Relaxed surfaces of PtMg7Mo16O56 (P1)

Miller indices refer to the conventional cell with roughly a = 8.1 Å, b = 11.4 Å, c = 15.6 Å, alpha = 90.0°, beta = 114.5°, gamma = 90.0°. A slab's termination, or an adsorbate's site, needn't be the most stable one. Unless it was free, the lattice is the bulk crystal's, which may come from another functional.

A (001) slab (7 Mg, 16 Mo, 56 O and 1 Pt atoms), relaxed in r2SCAN with the first 32 atoms held:
80
Lattice="8.073 0 0 0.1284 11.37 0 0 0 26.7789" pbc="T T F"
Mo 4.57 4.723 11.395
Mo 0.129 4.794 11.424
Mo 0.202 10.408 11.484
Mo 4.527 10.361 11.486
O 6.373 10.496 11.569
O 0.83 0.574 11.752
O 6.374 4.927 11.838
O 0.871 6.291 11.868
Mg 2.352 1.936 12.018
Mg 2.424 7.597 12.045
O 3.916 3.268 12.061
O 3.717 6.029 12.182
O 3.654 0.358 12.293
O 0.986 3.491 12.293
O 3.993 8.908 12.256
O 1.082 9.117 12.351
O 7.729 10.624 13.954
O 2.277 1.872 14.133
O 7.425 2.112 14.173
O 2.321 7.54 14.178
Mg 0.917 3.403 14.408
O 7.702 4.984 14.412
Mg 0.982 9.111 14.474
O 2.481 4.709 14.615
O 7.514 7.775 14.609
O 2.514 10.435 14.701
O 4.988 0.53 14.819
Mo 6.869 0.61 14.84
O 5.035 6.227 14.776
Mo 3.128 0.594 15.046
Mo 3.169 6.236 15.044
Mo 6.849 6.287 15.189
O 2.697 0.711 7.544
O 2.692 3.516 7.521
O 5.566 3.489 7.477
O 2.746 6.395 7.548
O 5.594 6.373 7.534
O 2.743 9.19 7.568
O 5.627 9.214 7.601
Mg 4.157 4.944 7.738
O 0.11 2.058 7.944
O 0.165 7.721 7.907
Mg 4.196 10.614 7.891
O 5.512 0.704 7.977
Mo 6.374 7.767 8.248
Mo 1.96 2.119 8.256
Mo 2.002 7.787 8.283
Mo 6.337 2.197 8.364
O 4.215 4.831 9.707
O 0.365 4.584 9.752
O 0.46 10.069 9.838
O 3.987 10.394 9.845
O 2.331 2.106 9.948
O 6.085 7.721 9.93
O 6.129 2.512 10.034
O 2.37 7.737 9.977
O 7.481 0.501 16.414
O 0.941 3.249 16.529
O 1.052 8.969 16.604
O 2.865 0.908 16.7
O 5.234 3.253 16.706
O 2.892 6.467 16.708
O 5.319 8.895 16.808
O 7.09 6.157 16.895
Mo 1.213 3.161 18.23
Mo 1.296 8.925 18.31
Mo 4.915 3.214 18.373
Mo 4.999 8.934 18.473
O 3.04 3.219 18.676
Mg 7.133 6.058 18.842
O 3.122 8.991 18.758
O 0.409 1.751 18.924
O 0.457 4.557 18.942
O 0.538 7.502 18.968
O 0.487 10.319 19.023
Pt 7.062 0.373 19.069
O 5.685 1.781 19.086
O 5.671 4.63 19.068
O 5.734 7.514 19.18
O 5.781 10.368 19.175

A (001) slab (7 Mg, 16 Mo, 56 O and 1 Pt atoms), relaxed in r2SCAN with the first 32 atoms held:
80
Lattice="8.073 0 0 0.1284 11.37 0 0 0 26.7481" pbc="T T F"
Mo 7.709 3.372 11.484
Mo 7.773 9.175 11.618
Mo 3.329 3.44 11.833
Mo 3.401 9.244 11.925
O 1.448 3.408 11.953
O 1.515 9.229 12.044
O 6.888 1.972 12.171
O 6.981 4.782 12.164
Mg 5.58 6.277 12.274
O 4.099 7.716 12.32
O 7.015 7.77 12.314
Pt 5.502 0.594 12.413
O 4.086 1.947 12.389
O 7.018 10.579 12.36
O 4.116 4.821 12.63
O 4.274 10.574 12.824
O 5.639 6.298 14.398
O 2.682 3.395 14.551
O 2.821 9.078 14.59
O 2.643 0.604 14.787
O 5.578 3.374 14.793
Mg 4.164 4.833 14.77
O 2.748 6.299 14.778
O 5.699 9.12 14.915
O 0.22 7.669 15.041
Mg 4.248 10.572 14.976
O 0.112 1.972 15.175
Mo 6.435 7.605 15.324
Mo 1.958 2.056 15.425
Mo 2.05 7.738 15.424
O 5.515 0.628 15.494
Mo 6.372 2.132 15.716
O 6.057 2.133 7.218
O 6.19 10.618 7.253
O 0.827 2.085 7.642
O 0.782 4.953 7.576
O 0.788 7.796 7.552
O 3.462 0.688 7.801
Mg 7.442 3.5 7.781
O 6.004 4.979 7.792
Mo 5.351 0.699 7.949
O 6.018 7.781 7.903
Mg 7.505 9.249 7.907
O 0.937 10.64 7.93
O 3.402 6.389 8.016
Mo 1.52 6.379 8.272
Mo 1.658 0.734 8.374
Mo 5.217 6.359 8.496
O 5.795 0.72 9.585
O 7.472 3.421 9.78
O 1.183 6.404 9.945
O 7.491 9.195 9.922
O 1.567 0.92 10.075
O 3.697 3.611 10.193
O 5.396 6.299 10.223
O 3.738 9.48 10.29
O 4.278 4.835 16.831
O 0.394 4.732 16.933
O 0.382 10.237 16.876
O 6.142 7.332 16.973
O 4.07 10.345 17.038
O 2.392 2.144 17.091
O 2.394 7.798 17.113
O 6.275 2.547 17.374
Mo 4.561 4.795 18.547
Mo 0.132 4.785 18.622
Mo 0.157 10.424 18.559
Mo 4.501 10.428 18.711
O 6.362 10.459 18.939
O 0.829 0.529 19.054
Mg 2.301 1.976 19.057
O 6.365 4.892 19.05
Mg 2.359 7.631 19.097
O 3.787 3.398 19.235
O 0.929 6.213 19.242
O 3.77 6.18 19.241
O 0.943 9.079 19.349
O 3.661 0.497 19.392
O 0.894 3.389 19.355
O 3.798 9.044 19.498
